Relaxed surfaces of BiLa3O6 (C2/c)

Miller indices refer to the conventional cell with roughly a = 13.8 Å, b = 15.9 Å, c = 6.9 Å, beta = 109.5°. A slab's termination, or an adsorbate's site, needn't be the most stable one. Unless it was free, the lattice is the bulk crystal's, which may come from another functional.

A (100) slab (8 Bi, 24 La and 48 O atoms), relaxed in r2SCAN:
80
Lattice="7.0859 0 0 0 16.5166 0 0 0 27.1387" pbc="T T F"
O 5.109 7.309 7.938
O 1.566 9.207 7.938
O 1.81 5.467 7.983
O 5.353 11.049 7.983
La 0.397 7.223 8.504
La 3.94 9.294 8.504
O 6.165 1.928 8.733
O 2.622 14.588 8.733
Bi 4.216 1.355 8.84
La 0.79 3.529 8.837
La 4.333 12.988 8.837
Bi 0.673 15.162 8.84
La 4.006 5.582 8.926
La 0.463 10.934 8.926
O 3.28 3.193 9.275
O 6.823 13.323 9.275
O 6.486 5.239 9.566
O 2.943 11.278 9.566
O 2.568 7.414 10.051
O 6.111 9.103 10.051
O 4.229 0.937 10.865
O 0.686 15.579 10.865
O 0.801 3.162 11.099
O 4.344 13.355 11.099
O 4.281 5.522 11.401
O 0.738 10.994 11.401
La 6.566 4.887 11.945
La 3.023 11.629 11.945
La 6.604 1.033 12.036
La 3.044 2.915 11.992
Bi 3.054 7.039 12.025
Bi 6.597 9.478 12.025
La 6.587 13.602 11.992
La 3.061 15.484 12.036
O 1.858 1.008 12.734
O 1.735 5.618 12.681
O 5.278 10.899 12.681
O 5.401 15.508 12.734
O 5.4 3.074 12.751
O 1.857 13.442 12.751
O 6.464 1.008 14.405
O 2.922 3.074 14.388
O 6.465 13.442 14.388
O 2.921 15.508 14.405
O 6.588 5.618 14.458
O 3.045 10.899 14.458
La 1.718 1.033 15.102
La 5.279 2.915 15.147
Bi 5.269 7.039 15.114
Bi 1.726 9.478 15.114
La 1.736 13.602 15.147
La 5.261 15.484 15.102
La 1.756 4.887 15.194
La 5.299 11.629 15.194
O 4.042 5.522 15.737
O 0.499 10.994 15.737
O 0.436 3.162 16.04
O 3.979 13.355 16.04
O 4.094 0.937 16.273
O 0.551 15.579 16.273
O 5.754 7.414 17.087
O 2.212 9.103 17.087
O 1.837 5.239 17.572
O 5.38 11.278 17.572
O 5.042 3.193 17.864
O 1.499 13.323 17.864
La 4.316 5.582 18.212
La 0.773 10.934 18.212
Bi 4.107 1.355 18.298
La 0.447 3.529 18.302
La 3.99 12.988 18.302
Bi 0.564 15.162 18.298
O 2.157 1.928 18.406
O 5.7 14.588 18.406
La 0.84 7.223 18.634
La 4.383 9.294 18.634
O 6.513 5.467 19.156
O 3.214 7.309 19.2
O 6.757 9.207 19.2
O 2.97 11.049 19.156

A (110) slab (8 Bi, 24 La and 48 O atoms), relaxed in r2SCAN with the first 46 atoms held:
80
Lattice="7.0859 0 0 2.3898 10.5253 0 0 0 35.3591" pbc="T T F"
La 3.055 4.164 12.397
La 7.698 9.783 12.539
O 4.457 6.637 12.581
O 2.922 9.062 12.774
O 5.404 3.812 12.905
O 6.488 1.205 12.954
La 1.77 0.737 13.649
La 6.598 5.781 13.676
O 1.861 5.369 14.135
O 7.695 7.974 14.083
O 4.171 0.118 14.336
O 2.918 2.723 14.284
La 5.268 2.31 14.743
La 3.01 7.355 14.77
O 6.461 4.279 15.514
O 5.378 6.887 15.465
O 4.247 9.555 15.644
O 7.408 1.455 15.838
La 6.557 8.833 15.879
La 1.725 3.928 16.021
O 2.945 5.924 16.683
O 8.843 8.91 16.837
O 3.865 3.061 17.107
Bi 3.137 10.427 17.117
La 5.312 5.356 17.299
O 7.714 4.831 18.06
O 6.565 7.727 18.334
La 1.766 6.778 18.481
Bi 4.29 2.175 18.913
O 4.076 6.716 19.237
O 5.4 3.809 19.422
Bi 5.185 8.35 19.746
La 7.71 3.748 20.178
O 2.911 2.799 20.325
O 1.762 5.695 20.599
La 4.163 5.169 21.36
Bi 6.338 0.098 21.542
O 5.61 7.465 21.552
O 0.632 1.615 21.822
O 6.531 4.601 21.976
La 7.751 6.597 22.637
La 2.919 1.692 22.779
O 2.067 9.071 22.821
O 5.229 0.971 23.014
O 3.014 6.246 23.145
O 4.098 3.638 23.194
O 4.589 1.78 7.904
Bi 6.131 0.421 8.353
La 4.364 4.073 8.361
O 6.429 4.701 8.908
O 2.497 5.262 8.859
O 0.676 1.447 9.092
Bi 7.845 5.998 9.649
La 2.953 1.171 9.968
O 5.341 0.302 10.254
O 4.181 3.136 10.369
La 6.599 2.732 11.152
Bi 4 8.181 11.289
O 7.879 4.959 11.433
O 5.369 9.749 11.544
O 1.865 2.127 11.706
La 6.415 3.178 23.872
La 4.205 8.214 23.948
O 6.562 7.792 24.356
O 5.262 10.432 24.364
O 1.678 2.558 24.527
O 7.628 5.163 24.475
La 7.655 9.777 25.035
La 2.893 4.761 25.07
O 2.898 9.305 25.718
O 4.171 6.802 25.872
La 1.639 0.867 26.045
O 6.317 1.4 25.961
O 5.215 4.067 26.027
La 6.576 6.303 26.181
O 7.588 8.358 26.948
O 1.709 5.744 27
O 3.516 1.673 27.102
Bi 5.326 2.523 27.396
La 2.607 7.682 27.362
